Relaxed surfaces of RhMgIn (I4mm)

Miller indices refer to the conventional cell with roughly a = 3.3 Å, c = 9.5 Å. A slab's termination, or an adsorbate's site, needn't be the most stable one. Unless it was free, the lattice is the bulk crystal's, which may come from another functional.

A (001) slab (3 In, 3 Mg and 3 Rh atoms, net moment 0.7 μB), relaxed in r2SCAN with the first 3 atoms held:
9
Lattice="3.2894 0 0 0 3.2894 0 0 0 26.8512" pbc="T T F"
In 1.645 1.645 11.969
Rh 0 0 13.507
Mg 1.645 1.645 14.882
In 0 0 7.215
Rh 1.645 1.645 8.666
Mg 0 0 10.105
In 0 0 16.738
Rh 1.645 1.645 18.262
Mg 0 0 19.659

A (105) slab (7 In, 7 Mg and 7 Rh atoms, net moment 0.3 μB), relaxed in r2SCAN with the first 7 atoms held:
21
Lattice="3.2894 0 0 -1.6447 9.5213 0 0 0 25.1459" pbc="T T F"
Rh 0 7.671 10.985
Mg 0 0.264 11.344
In 1.645 2.634 12.144
Rh 0 4.83 12.643
Mg 1.645 6.944 13.002
In 0 9.314 13.802
Rh 0 1.989 14.301
In 0 1.906 7.278
Mg 0 5.919 7.609
Rh 1.645 3.909 8.032
In 1.645 8.354 8.711
Rh 1.645 0.978 9.376
Mg 0 3.113 9.872
In 1.645 5.542 10.374
Mg 1.645 4.068 14.763
In 0 6.465 15.285
Rh 1.645 8.651 15.885
Mg 1.645 1.254 16.435
Rh 1.645 5.799 17.253
In 0 3.689 17.484
Mg 0 7.852 17.877
